Relaxed crystal structures

CeIr2Ge2 (P4/nmm), relaxed in r2SCAN:
{"group": "P4/nmm", "origin": 2, "cell": {"a": 4.255, "c": 10.076}, "sites": [["Ce", "2c", 0.25, 0.25, 0.2556], ["Ir", "2a", 0.75, 0.25, 0], ["Ir", "2c", 0.25, 0.25, 0.6278], ["Ge", "2b", 0.75, 0.25, 0.5], ["Ge", "2c", 0.25, 0.25, 0.8693]]}

ThIr2Ge2 (P4/nmm), relaxed in r2SCAN:
{"group": "P4/nmm", "origin": 2, "cell": {"a": 4.26, "c": 10.115}, "sites": [["Th", "2c", 0.25, 0.25, 0.2542], ["Ir", "2a", 0.75, 0.25, 0], ["Ir", "2c", 0.25, 0.25, 0.6273], ["Ge", "2b", 0.75, 0.25, 0.5], ["Ge", "2c", 0.25, 0.25, 0.8682]]}

LaIr2Ge2 (P4/nmm), relaxed in r2SCAN:
{"group": "P4/nmm", "origin": 2, "cell": {"a": 4.293, "c": 10.15}, "sites": [["La", "2c", 0.25, 0.25, 0.2562], ["Ir", "2a", 0.75, 0.25, 0], ["Ir", "2c", 0.25, 0.25, 0.6266], ["Ge", "2b", 0.75, 0.25, 0.5], ["Ge", "2c", 0.25, 0.25, 0.8706]]}
